Relaxed structures: Pbcn W2C(101) on P-62m CaAgAs(0001)

2 cells of W2C(101) on 2 of CaAgAs(0001), with [10-1] along [2-1-10]; the film is strained by +2.6% and +2.5% in the plane and −1.8% along its normal. The learned potential PET-MAD placed the film on the substrate, for up to three pairs of terminations. DFT then relaxed up to 6 Å on each side of the interface, with the rest of the substrate held and the rest of the film rigid, and the same atoms of each slab alone.

The interface (36 Ag, 36 As, 28 C, 36 Ca and 56 W atoms), relaxed in r2SCAN+rVV10:
192
Lattice="-3.5902 6.2184 0 -10.7706 -6.2184 0 0 0 51.2" pbc="T T F"
As -14.301 -0.1 6.844
Ca -11.475 0.135 7.255
Ca -1.375 2.375 7.264
Ca -5.15 3.79 7.254
As -10.74 -2.059 9.047
As -3.619 2.053 9.048
As -7.163 -4.124 9.129
As -3.618 -2.079 9.131
Ag -13.475 -1.53 9.12
Ag -9.848 -4.669 9.166
Ag -6.241 -1.631 9.229
Ag -1.806 -0.023 9.174
Ag -9.01 0.036 9.321
Ag -6.297 1.601 9.32
Ca -8.676 -2.614 11.229
As -7.157 -0.042 11.192
Ca -4.171 -0.016 11.231
Ca -1.507 2.605 11.242
Ca -11.415 0.011 11.273
As -0.014 0.021 11.272
Ca -8.669 2.573 11.27
Ca -5.076 3.668 11.272
Ag -9.875 -4.667 13.372
As -7.18 -4.146 13.372
As -10.771 -2.073 13.372
As -3.59 -2.073 13.372
Ag -6.284 -1.552 13.372
Ag -8.972 0 13.372
Ag -1.792 0 13.372
Ag -6.284 1.552 13.372
As -3.59 2.073 13.372
Ag -2.694 4.667 13.372
Ca -8.666 -2.573 15.504
Ca -11.389 0 15.504
As -7.18 0 15.504
Ca -4.209 0 15.504
As 0 0 15.504
Ca -8.666 2.573 15.504
Ca -1.486 2.573 15.504
Ca -5.076 3.645 15.504
Ag -9.875 -4.667 17.636
As -7.18 -4.146 17.636
As -10.771 -2.073 17.636
As -3.59 -2.073 17.636
Ag -6.284 -1.552 17.636
Ag -8.972 0 17.636
Ag -1.792 0 17.636
Ag -6.284 1.552 17.636
As -3.59 2.073 17.636
Ag -2.694 4.667 17.636
Ca -8.666 -2.573 19.768
Ca -11.389 0 19.768
As -7.18 0 19.768
Ca -4.209 0 19.768
As 0 0 19.768
Ca -8.666 2.573 19.768
Ca -1.486 2.573 19.768
Ca -5.076 3.645 19.768
Ag -9.875 -4.667 21.9
As -7.18 -4.146 21.9
As -10.771 -2.073 21.9
As -3.59 -2.073 21.9
Ag -6.284 -1.552 21.9
Ag -8.972 0 21.9
Ag -1.792 0 21.9
Ag -6.284 1.552 21.9
As -3.59 2.073 21.9
Ag -2.694 4.667 21.9
Ca -8.666 -2.573 24.032
Ca -11.389 0 24.032
As -7.18 0 24.032
Ca -4.209 0 24.032
As 0 0 24.032
Ca -8.666 2.573 24.032
Ca -1.486 2.573 24.032
Ca -5.076 3.645 24.032
Ag -9.875 -4.667 26.165
As -7.18 -4.146 26.165
As -10.771 -2.073 26.165
As -3.59 -2.073 26.165
Ag -6.284 -1.552 26.165
Ag -8.972 0 26.165
Ag -1.792 0 26.165
Ag -6.284 1.552 26.165
As -3.59 2.073 26.165
Ag -2.694 4.667 26.165
Ca -8.618 -2.591 28.15
Ca -4.185 -0.049 28.153
As -0.08 0.114 28.237
Ca -8.627 2.492 28.197
Ca -5.01 3.681 28.221
As -7.171 0.028 28.347
Ca -11.53 -0.036 28.351
Ca -1.532 2.624 28.605
Ag -6.303 -1.659 30.122
As -7.094 4.077 30.13
As -10.681 1.944 30.157
Ag -1.191 -0.459 30.535
Ag -6.275 1.514 30.526
Ag -8.864 -0.119 30.671
As -11.502 -1.577 30.904
As -3.723 2.927 30.926
Ca -9.165 -3.111 31.575
Ca -3.924 0.121 31.631
Ag -1.231 1.903 32.215
Ca -8.67 2.658 32.155
Ag -13.731 -0.299 32.529
W -11.036 0.518 32.508
W -5.725 3.658 32.514
As -6.605 -1.088 32.643
W -11.41 -1.827 33.642
W -6.07 1.256 33.704
C -9.451 -2.434 33.849
W -8.805 -0.386 33.804
W -3.432 2.725 33.801
C -4.052 0.723 33.88
C -9.879 1.48 33.913
C -4.515 4.544 33.91
W -2.07 0.041 34.292
W -9.877 -4.429 34.392
W -7.452 -2.999 34.364
W -4.545 -1.271 34.431
W -11.247 0.543 35.335
W -5.896 3.638 35.339
W -8.551 1.981 35.432
W -3.153 5.094 35.385
C -11.802 -1.533 35.649
C -0.567 0.793 35.597
C -5.939 -2.31 35.682
C -6.415 1.586 35.673
W -1.654 2.624 35.863
W -9.714 -2.004 35.967
W -7.008 -0.466 35.957
W -4.31 1.111 35.976
W -9.923 -4.782 37.057
W -7.231 -3.195 37.13
W -4.515 -1.679 37.082
W -1.821 -0.084 37.095
C -8.26 -1.33 37.403
C -11.449 0.983 37.378
C -2.848 1.781 37.385
C -6.038 4.092 37.38
W -3.967 3.608 37.648
W -12.017 -1.055 37.673
W -9.37 0.496 37.651
W -6.604 2.057 37.699
W -9.538 -2.253 38.807
W -6.844 -0.691 38.841
W -4.153 0.857 38.807
W -1.458 2.418 38.841
C -10.148 -4.302 39.101
C -4.762 -1.192 39.101
C -7.939 1.129 39.105
C -2.554 4.238 39.105
W -11.66 1.432 39.406
W -8.962 2.987 39.372
W -6.275 4.541 39.406
W -3.576 6.096 39.372
W -11.876 -1.297 40.495
W -6.491 1.812 40.495
W -9.167 0.258 40.575
W -3.782 3.368 40.575
C -9.812 -1.778 40.827
C -4.427 1.331 40.827
C -10.235 2.101 40.836
C -4.849 5.21 40.836
W -10.445 -3.826 41.11
W -7.729 -2.3 41.072
W -5.06 -0.717 41.11
W -2.344 0.809 41.072
W -11.529 1.09 42.282
W -8.801 2.691 42.336
W -6.144 4.199 42.282
W -3.416 5.8 42.336
C -6.295 -1.639 42.536
C -0.91 1.47 42.536
C -12.147 -0.887 42.639
C -6.761 2.222 42.639
W -7.373 0.231 42.718
W -1.987 3.34 42.718
W -10.099 -1.456 42.847
W -4.714 1.654 42.847
W -10 -4.08 43.7
W -4.615 -0.971 43.7
W -7.681 -2.395 43.844
W -2.296 0.715 43.844
C -8.62 -0.604 44.219
W -9.793 1.109 44.153
C -3.235 2.506 44.219
W -4.408 4.218 44.153
C -8.107 -4.389 44.391
C -2.721 -1.28 44.391

The strained slab of Pbcn W2C(101) alone (28 C and 56 W atoms), relaxed in r2SCAN+rVV10:
84
Lattice="-3.5902 6.2184 0 -10.7706 -6.2184 0 0 0 25.6" pbc="T T F"
W -11.668 0.596 7.054
W -6.282 3.705 7.054
C -9.433 -2.375 7.747
C -4.047 0.734 7.747
C -9.998 1.492 7.843
C -4.612 4.601 7.843
W -11.434 -1.86 7.874
W -6.048 1.25 7.874
W -8.914 -0.37 8.049
W -3.528 2.739 8.048
W -7.537 -2.999 8.45
W -2.151 0.11 8.449
W -9.925 -4.316 8.47
W -4.539 -1.207 8.47
W -8.555 2.065 9.343
W -3.169 5.175 9.343
W -11.225 0.542 9.509
W -5.839 3.651 9.509
C -5.964 -2.286 9.7
C -0.579 0.823 9.7
C -11.828 -1.53 9.806
C -6.442 1.579 9.806
W -7.095 -0.476 9.949
W -1.71 2.633 9.95
W -9.733 -1.971 10.089
W -4.348 1.138 10.089
W -9.952 -4.755 11.165
W -7.226 -3.155 11.215
W -4.567 -1.645 11.165
W -1.841 -0.046 11.215
C -8.271 -1.31 11.493
C -11.476 1.019 11.529
C -2.885 1.8 11.493
C -6.091 4.128 11.529
W -12.083 -1.031 11.802
W -9.371 0.518 11.768
W -6.697 2.078 11.802
W -3.986 3.627 11.768
W -9.572 -2.236 12.918
W -4.187 0.874 12.918
W -6.878 -0.674 12.951
W -1.492 2.435 12.951
C -10.181 -4.285 13.211
C -4.796 -1.175 13.211
C -7.973 1.146 13.215
C -2.588 4.255 13.215
W -11.694 1.449 13.517
W -8.996 3.004 13.482
W -6.309 4.558 13.517
W -3.61 6.113 13.482
W -11.91 -1.28 14.605
W -6.525 1.829 14.605
W -9.201 0.275 14.685
W -3.816 3.385 14.685
C -9.846 -1.761 14.937
C -4.461 1.348 14.937
C -10.269 2.118 14.946
C -4.883 5.227 14.946
W -10.479 -3.809 15.22
W -7.763 -2.283 15.183
W -5.094 -0.7 15.22
W -2.378 0.826 15.183
W -11.563 1.107 16.393
W -8.835 2.708 16.446
W -6.177 4.216 16.393
W -3.45 5.817 16.446
C -6.329 -1.622 16.647
C -0.944 1.487 16.647
C -12.181 -0.87 16.749
C -6.795 2.239 16.749
W -7.407 0.248 16.828
W -2.021 3.357 16.828
W -10.133 -1.439 16.957
W -4.748 1.671 16.957
W -10.034 -4.063 17.811
W -4.649 -0.954 17.811
W -7.715 -2.378 17.955
W -2.33 0.732 17.955
C -8.654 -0.587 18.33
W -9.827 1.126 18.264
C -3.269 2.523 18.33
W -4.442 4.235 18.264
C -8.141 -4.372 18.501
C -2.755 -1.263 18.501

The interface (36 Ag, 36 As, 28 C, 36 Ca and 56 W atoms), relaxed in r2SCAN+rVV10:
192
Lattice="-3.5902 6.2184 0 -10.7706 -6.2184 0 0 0 51.2" pbc="T T F"
As -14.301 -0.1 6.742
Ca -11.475 0.135 7.153
Ca -1.375 2.375 7.162
Ca -5.15 3.79 7.152
As -10.74 -2.059 8.945
As -3.619 2.053 8.946
As -7.163 -4.124 9.027
As -3.618 -2.079 9.029
Ag -13.475 -1.53 9.018
Ag -9.848 -4.669 9.064
Ag -6.241 -1.631 9.127
Ag -1.806 -0.023 9.072
Ag -9.01 0.036 9.219
Ag -6.297 1.601 9.218
Ca -8.676 -2.614 11.127
As -7.157 -0.042 11.09
Ca -4.171 -0.016 11.129
Ca -1.507 2.605 11.139
Ca -11.415 0.011 11.171
As -0.014 0.021 11.169
Ca -8.669 2.573 11.168
Ca -5.076 3.668 11.17
Ag -9.875 -4.667 13.27
As -7.18 -4.146 13.27
As -10.771 -2.073 13.27
As -3.59 -2.073 13.27
Ag -6.284 -1.552 13.27
Ag -8.972 0 13.27
Ag -1.792 0 13.27
Ag -6.284 1.552 13.27
As -3.59 2.073 13.27
Ag -2.694 4.667 13.27
Ca -8.666 -2.573 15.402
Ca -11.389 0 15.402
As -7.18 0 15.402
Ca -4.209 0 15.402
As 0 0 15.402
Ca -8.666 2.573 15.402
Ca -1.486 2.573 15.402
Ca -5.076 3.645 15.402
Ag -9.875 -4.667 17.534
As -7.18 -4.146 17.534
As -10.771 -2.073 17.534
As -3.59 -2.073 17.534
Ag -6.284 -1.552 17.534
Ag -8.972 0 17.534
Ag -1.792 0 17.534
Ag -6.284 1.552 17.534
As -3.59 2.073 17.534
Ag -2.694 4.667 17.534
Ca -8.666 -2.573 19.666
Ca -11.389 0 19.666
As -7.18 0 19.666
Ca -4.209 0 19.666
As 0 0 19.666
Ca -8.666 2.573 19.666
Ca -1.486 2.573 19.666
Ca -5.076 3.645 19.666
Ag -9.875 -4.667 21.798
As -7.18 -4.146 21.798
As -10.771 -2.073 21.798
As -3.59 -2.073 21.798
Ag -6.284 -1.552 21.798
Ag -8.972 0 21.798
Ag -1.792 0 21.798
Ag -6.284 1.552 21.798
As -3.59 2.073 21.798
Ag -2.694 4.667 21.798
Ca -8.666 -2.573 23.93
Ca -11.389 0 23.93
As -7.18 0 23.93
Ca -4.209 0 23.93
As 0 0 23.93
Ca -8.666 2.573 23.93
Ca -1.486 2.573 23.93
Ca -5.076 3.645 23.93
Ag -9.875 -4.667 26.062
As -7.18 -4.146 26.062
As -10.771 -2.073 26.062
As -3.59 -2.073 26.062
Ag -6.284 -1.552 26.062
Ag -8.972 0 26.062
Ag -1.792 0 26.062
Ag -6.284 1.552 26.062
As -3.59 2.073 26.062
Ag -2.694 4.667 26.062
Ca -8.639 -2.558 28.029
Ca -11.459 0.003 28.101
As -7.194 -0.003 28.146
Ca -8.623 2.507 28.085
Ca -4.198 0.001 28.183
As -0.029 0.02 28.18
Ca -5.014 3.664 28.231
Ca -1.537 2.547 28.373
As -7.355 -4.181 29.965
Ag -6.254 -1.602 30.05
As -7.18 4.075 30.128
Ag -6.14 1.609 30.288
Ag -1.735 -0.058 30.386
Ag -9.911 -5.28 30.548
As -3.554 2.157 30.576
As -11.671 -2.592 31.237
Ag -10.979 -0.031 31.494
Ca -8.792 2.377 31.814
Ca -8.856 -2.828 31.945
As -7.294 -0.14 31.955
Ca -4.122 -0.214 32.142
Ag -3.247 4.964 32.198
W -11.545 -1.862 33.642
C -5.603 3.202 33.74
C -10.916 0.099 33.824
W -6.317 1.254 33.808
W -3.586 2.53 33.833
C -2.484 0.792 33.859
C -7.806 -2.315 34.038
W -8.863 -0.542 34.013
W -5.172 5.207 34.271
W -12.934 0.515 34.394
W -10.532 2.096 34.438
W -7.527 3.625 34.522
W -9.404 -3.074 35.292
W -3.979 0.078 35.331
W -1.303 1.687 35.37
W -6.614 -1.433 35.506
C -11.429 -2.474 35.635
C -3.788 6.069 35.587
C -6.007 0.656 35.718
C -9.154 2.959 35.725
W -2.719 4.205 35.855
W -10.81 -0.436 36.037
W -8.097 1.117 35.968
W -5.332 2.701 36.001
W -9.682 -5.459 37.048
W -4.256 -2.31 37.101
W -1.557 -0.751 37.121
W -6.961 -3.893 37.192
C -9.068 -3.41 37.337
C -3.657 -0.271 37.359
C -9.479 0.488 37.419
C -4.068 3.642 37.397
W -3.011 1.769 37.643
W -11.105 -2.886 37.68
W -8.418 -1.368 37.677
W -5.703 0.253 37.729
W -10.91 -0.146 38.818
W -5.524 2.963 38.818
W -8.21 1.407 38.851
W -2.825 4.516 38.851
C -7.182 -0.452 39.115
C -12.989 0.351 39.111
C -1.796 2.657 39.115
C -7.604 3.46 39.111
W -8.78 -3.826 39.416
W -6.084 -2.267 39.382
W -3.394 -0.717 39.416
W -0.699 0.842 39.382
W -11.264 -2.652 40.534
W -5.879 0.457 40.534
W -8.583 -1.072 40.573
W -3.198 2.038 40.573
C -7.48 -2.918 40.794
C -2.094 0.191 40.794
C -10.652 -0.625 40.866
C -5.267 2.485 40.866
W -12.718 -0.13 41.127
W -10.042 1.436 41.092
W -7.333 2.979 41.127
W -4.656 4.545 41.092
W -8.898 -3.552 42.24
W -3.513 -0.443 42.24
W -6.287 -2.058 42.328
W -0.902 1.051 42.328
C -11.008 -3.103 42.528
C -5.623 0.006 42.528
C -8.777 2.337 42.574
C -3.392 5.446 42.574
W -7.717 0.528 42.802
W -2.332 3.637 42.802
W -10.489 -1.024 42.93
W -5.103 2.085 42.93
W -12.787 0.366 43.755
W -7.401 3.475 43.755
W -10.244 1.553 43.864
W -4.858 4.662 43.864
W -8.072 -1.925 44.243
W -2.687 1.184 44.243
C -9.087 -0.132 44.26
C -3.702 2.977 44.26
W -10.617 -3.682 44.384
W -5.231 -0.572 44.384
C -8.541 -3.969 44.524
C -3.156 -0.86 44.524

The strained slab of Pbcn W2C(101) alone (28 C and 56 W atoms), relaxed in r2SCAN+rVV10:
84
Lattice="-3.5902 6.2184 0 -10.7706 -6.2184 0 0 0 24" pbc="T T F"
C -10.896 0.078 6.536
C -5.511 3.187 6.536
W -11.69 -1.848 6.745
W -6.305 1.261 6.745
C -7.835 -2.342 6.821
C -2.45 0.767 6.821
W -8.903 -0.582 6.895
W -3.518 2.528 6.895
W -10.56 2.059 7.219
W -5.175 5.168 7.219
W -12.862 0.472 7.361
W -7.477 3.582 7.361
W -9.359 -3.103 8.182
W -3.974 0.006 8.182
W -6.594 -1.484 8.286
W -1.209 1.625 8.286
C -9.139 2.901 8.512
C -3.754 6.011 8.512
C -11.391 -2.499 8.591
C -6.006 0.61 8.59
W -8.114 1.047 8.794
W -2.729 4.156 8.794
W -10.739 -0.433 8.851
W -5.353 2.676 8.851
W -9.662 -5.476 9.963
W -6.956 -3.92 10.009
W -4.277 -2.367 9.963
W -1.571 -0.811 10.009
C -9.057 -3.44 10.221
C -3.672 -0.331 10.221
C -9.465 0.468 10.31
C -4.08 3.577 10.309
W -11.102 -2.91 10.587
W -8.426 -1.401 10.567
W -5.716 0.199 10.587
W -3.04 1.708 10.567
W -10.913 -0.189 11.702
W -8.214 1.364 11.735
W -5.528 2.92 11.702
W -2.828 4.473 11.735
C -7.185 -0.495 11.999
C -12.992 0.308 11.995
C -1.8 2.615 11.999
C -7.607 3.417 11.995
W -8.783 -3.869 12.3
W -6.088 -2.309 12.266
W -3.398 -0.759 12.3
W -0.702 0.8 12.266
W -11.268 -2.694 13.419
W -5.882 0.415 13.419
W -8.586 -1.114 13.457
W -3.201 1.995 13.457
C -7.483 -2.961 13.678
C -2.098 0.148 13.678
C -10.656 -0.667 13.75
C -5.27 2.442 13.75
W -12.722 -0.172 14.011
W -10.045 1.393 13.977
W -7.336 2.937 14.011
W -4.66 4.503 13.977
W -8.901 -3.595 15.124
W -3.516 -0.486 15.124
W -6.29 -2.1 15.212
W -0.905 1.009 15.212
C -11.012 -3.146 15.413
C -5.626 -0.036 15.413
C -8.781 2.294 15.458
C -3.396 5.403 15.458
W -7.72 0.485 15.687
W -2.335 3.594 15.687
W -10.492 -1.067 15.814
W -5.107 2.042 15.814
W -12.79 0.324 16.64
W -7.405 3.433 16.64
W -10.247 1.51 16.748
W -4.862 4.62 16.748
W -8.075 -1.968 17.128
C -9.09 -0.175 17.144
W -2.69 1.141 17.128
C -3.705 2.935 17.144
W -10.62 -3.724 17.268
W -5.235 -0.615 17.268
C -8.545 -4.011 17.408
C -3.159 -0.902 17.408

The interface (36 Ag, 36 As, 28 C, 36 Ca and 56 W atoms), relaxed in r2SCAN+rVV10:
192
Lattice="-3.5902 6.2184 0 -10.7706 -6.2184 0 0 0 51.2" pbc="T T F"
As -14.301 -0.1 6.556
Ca -11.475 0.135 6.966
Ca -1.375 2.375 6.976
Ca -5.15 3.79 6.966
As -7.163 -4.124 8.841
As -10.74 -2.059 8.759
As -3.618 -2.079 8.843
Ag -13.475 -1.53 8.832
As -3.619 2.053 8.759
Ag -9.848 -4.669 8.878
Ag -6.241 -1.631 8.94
Ag -1.806 -0.023 8.886
Ag -9.01 0.036 9.033
Ag -6.297 1.601 9.032
Ca -8.676 -2.614 10.941
As -7.157 -0.042 10.904
Ca -4.171 -0.016 10.943
Ca -11.415 0.011 10.985
As -0.014 0.021 10.983
Ca -8.669 2.573 10.982
Ca -1.507 2.605 10.953
Ca -5.076 3.668 10.983
Ag -9.875 -4.667 13.084
As -7.18 -4.146 13.084
As -10.771 -2.073 13.084
As -3.59 -2.073 13.084
Ag -6.284 -1.552 13.084
Ag -8.972 0 13.084
Ag -1.792 0 13.084
Ag -6.284 1.552 13.084
As -3.59 2.073 13.084
Ag -2.694 4.667 13.084
Ca -8.666 -2.573 15.216
Ca -11.389 0 15.216
As -7.18 0 15.216
Ca -4.209 0 15.216
As 0 0 15.216
Ca -8.666 2.573 15.216
Ca -1.486 2.573 15.216
Ca -5.076 3.645 15.216
Ag -9.875 -4.667 17.348
As -7.18 -4.146 17.348
As -10.771 -2.073 17.348
As -3.59 -2.073 17.348
Ag -6.284 -1.552 17.348
Ag -8.972 0 17.348
Ag -1.792 0 17.348
Ag -6.284 1.552 17.348
As -3.59 2.073 17.348
Ag -2.694 4.667 17.348
Ca -8.666 -2.573 19.48
Ca -11.389 0 19.48
As -7.18 0 19.48
Ca -4.209 0 19.48
As 0 0 19.48
Ca -8.666 2.573 19.48
Ca -1.486 2.573 19.48
Ca -5.076 3.645 19.48
Ag -9.875 -4.667 21.612
As -7.18 -4.146 21.612
As -10.771 -2.073 21.612
As -3.59 -2.073 21.612
Ag -6.284 -1.552 21.612
Ag -8.972 0 21.612
Ag -1.792 0 21.612
Ag -6.284 1.552 21.612
As -3.59 2.073 21.612
Ag -2.694 4.667 21.612
Ca -8.666 -2.573 23.744
Ca -11.389 0 23.744
As -7.18 0 23.744
Ca -4.209 0 23.744
As 0 0 23.744
Ca -8.666 2.573 23.744
Ca -1.486 2.573 23.744
Ca -5.076 3.645 23.744
Ag -9.875 -4.667 25.876
As -7.18 -4.146 25.876
As -10.771 -2.073 25.876
As -3.59 -2.073 25.876
Ag -6.284 -1.552 25.876
Ag -8.972 0 25.876
Ag -1.792 0 25.876
Ag -6.284 1.552 25.876
As -3.59 2.073 25.876
Ag -2.694 4.667 25.876
Ca -8.66 -2.513 27.82
Ca -12.243 -3.661 27.995
Ca -11.39 -0.016 27.986
As -7.153 -0.008 28.023
Ca -4.218 0.006 28.049
Ca -8.646 2.547 27.977
Ca -5.109 3.683 27.954
As -3.633 6.121 27.971
Ag -9.9 -4.756 29.747
As -10.727 -2.109 29.896
As -7.425 -4.01 29.963
As -3.333 -1.825 30.071
Ag -7.745 -1.333 30.481
As -2.62 1.823 30.725
Ag -1.034 -0.385 30.983
Ag -5.002 2.984 31.059
Ag -10.412 0.061 31.276
Ca -8.846 2.96 31.475
Ag -12.763 -1.898 31.6
As -7.251 0.695 32.111
Ca -4.505 -0.105 32.333
Ca -9.959 -3.345 32.399
C -9.631 -1.009 33.306
W -2.22 1.604 33.347
C -4.27 2.248 33.334
C -1.14 -0.15 33.351
C -6.515 -3.327 33.526
W -7.581 -1.532 33.517
W -3.79 4.255 33.739
W -6.206 2.561 33.822
W -11.557 -0.551 33.871
W -9.146 1.013 33.88
W -7.989 -4.18 34.849
W -2.607 -1.016 34.813
W -10.7 -5.572 34.917
W -5.226 -2.493 34.972
C -4.615 -0.459 35.024
C -10.016 -3.571 35.056
C -13.18 -1.207 35.069
C -7.74 1.873 35.163
W -12.053 -3.051 35.325
W -9.435 -1.587 35.413
W -6.626 0.058 35.426
W -4.043 1.555 35.375
W -11.961 -0.316 36.543
W -6.496 2.822 36.537
W -9.187 1.245 36.631
W -3.809 4.377 36.568
C -8.121 -0.584 36.844
C -11.289 1.729 36.835
C -2.726 2.544 36.791
C -5.89 4.873 36.816
W -7.06 -2.406 37.095
W -1.678 0.707 37.074
W -9.742 -3.958 37.161
W -4.353 -0.842 37.155
W -9.583 -1.235 38.234
W -4.186 1.902 38.228
W -12.248 -2.787 38.277
W -6.849 0.309 38.299
C -11.225 -4.644 38.564
C -5.84 -1.535 38.564
C -11.647 -0.732 38.56
C -6.261 2.377 38.56
W -13.718 -0.24 38.831
W -8.332 2.869 38.831
W -11.028 1.309 38.865
W -5.643 4.419 38.865
W -9.928 -3.746 39.981
W -7.234 -2.162 40.017
W -4.543 -0.637 39.981
W -1.848 0.947 40.017
C -9.323 -1.685 40.242
C -3.938 1.424 40.242
C -9.721 2.215 40.269
C -4.336 5.324 40.269
W -11.379 -1.207 40.603
W -8.67 0.359 40.572
W -5.993 1.902 40.603
W -3.285 3.468 40.572
W -11.159 1.533 41.672
W -5.773 4.643 41.672
W -13.92 -0.067 41.818
W -8.534 3.042 41.818
C -9.677 -4.244 41.969
C -4.292 -1.135 41.969
C -12.774 -1.868 42.089
C -7.389 1.241 42.089
W -9.047 -2.176 42.243
W -3.662 0.933 42.243
W -11.795 -3.74 42.354
W -6.41 -0.63 42.354
W -11.367 -0.807 43.338
W -8.95 0.507 43.326
W -5.982 2.302 43.338
W -3.565 3.616 43.326
W -6.721 -3.053 43.765
W -1.336 0.056 43.765
W -9.309 -4.567 43.906
W -3.924 -1.457 43.906
C -7.787 -1.195 43.877
C -10.887 1.16 43.919
C -2.402 1.914 43.877
C -5.502 4.27 43.919
W -9.444 -2.062 44.686
W -4.059 1.047 44.686

The strained slab of Pbcn W2C(101) alone (28 C and 56 W atoms), relaxed in r2SCAN+rVV10:
84
Lattice="-3.5902 6.2184 0 -10.7706 -6.2184 0 0 0 25.6" pbc="T T F"
C -9.543 -0.874 7.067
C -4.158 2.235 7.067
C -6.481 -3.312 7.301
C -1.095 -0.203 7.301
W -7.631 -1.585 7.373
W -2.246 1.524 7.373
W -9.115 1.101 7.665
W -3.73 4.21 7.665
W -11.463 -0.564 7.763
W -6.078 2.545 7.763
W -7.95 -4.177 8.647
W -2.565 -1.068 8.647
W -10.573 -5.615 8.743
W -5.188 -2.506 8.743
C -9.977 -3.608 8.875
C -13.098 -1.266 8.932
C -4.591 -0.499 8.875
C -7.713 1.844 8.932
W -12.011 -3.114 9.158
W -9.381 -1.617 9.159
W -6.626 -0.005 9.158
W -3.995 1.492 9.159
W -11.895 -0.317 10.367
W -9.138 1.236 10.406
W -6.51 2.792 10.367
W -3.752 4.345 10.405
C -8.078 -0.612 10.637
C -11.239 1.717 10.649
C -2.692 2.497 10.637
C -5.854 4.826 10.649
W -7.028 -2.443 10.925
W -1.642 0.667 10.925
W -9.695 -3.983 10.996
W -4.31 -0.874 10.996
W -12.208 -2.827 12.123
W -9.532 -1.281 12.057
W -6.823 0.282 12.123
W -4.146 1.828 12.057
C -11.183 -4.683 12.387
C -5.797 -1.574 12.387
C -11.605 -0.771 12.383
C -6.219 2.338 12.383
W -13.675 -0.279 12.654
W -10.986 1.27 12.689
W -8.29 2.83 12.654
W -5.6 4.38 12.689
W -9.886 -3.785 13.804
W -7.191 -2.201 13.84
W -4.501 -0.676 13.804
W -1.806 0.908 13.84
C -9.281 -1.724 14.065
C -3.896 1.385 14.065
C -9.679 2.176 14.092
C -4.293 5.285 14.092
W -11.336 -1.246 14.426
W -8.628 0.32 14.395
W -5.951 1.863 14.426
W -3.242 3.429 14.395
W -11.117 1.494 15.495
W -5.731 4.604 15.495
W -13.877 -0.106 15.641
W -8.492 3.003 15.641
C -9.635 -4.283 15.793
C -4.25 -1.174 15.793
C -12.732 -1.907 15.912
C -7.347 1.202 15.912
W -9.005 -2.215 16.066
W -3.62 0.894 16.066
W -11.753 -3.779 16.177
W -6.367 -0.669 16.177
W -8.908 0.468 17.149
W -3.523 3.577 17.149
W -11.325 -0.846 17.161
W -5.939 2.263 17.161
W -6.679 -3.092 17.588
W -1.294 0.017 17.588
W -9.267 -4.606 17.729
W -3.881 -1.496 17.729
C -7.745 -1.234 17.7
C -10.845 1.121 17.742
C -2.36 1.875 17.7
C -5.46 4.231 17.742
W -9.402 -2.101 18.509
W -4.016 1.008 18.509
